Relaxed crystal structures

Sr3Ta5O15 (P4/mbm), relaxed in HSE06:
{"group": "P4/mbm", "cell": {"a": 12.469, "c": 3.935}, "sites": [["Sr", "2a", 0, 0, 0], ["Sr", "4g", 0.1634, 0.6634, 0], ["Ta", "2c", 0, 0.5, 0.5], ["Ta", "8j", 0.0804, 0.2098, 0.5], ["O", "2d", 0, 0.5, 0], ["O", "4h", 0.2703, 0.7703, 0.5], ["O", "8i", 0.0819, 0.2055, 0], ["O", "8j", 0.0079, 0.6586, 0.5], ["O", "8j", 0.0625, 0.8637, 0.5]]}

Sr3Ta2O7 (I4/mmm), relaxed in HSE06:
{"group": "I4/mmm", "cell": {"a": 4.01, "c": 20.709}, "sites": [["Sr", "2a", 0, 0, 0], ["Sr", "4e", 0, 0, 0.1867], ["Ta", "4e", 0, 0, 0.4026], ["O", "2b", 0, 0, 0.5], ["O", "4e", 0, 0, 0.303], ["O", "8g", 0, 0.5, 0.097]]}
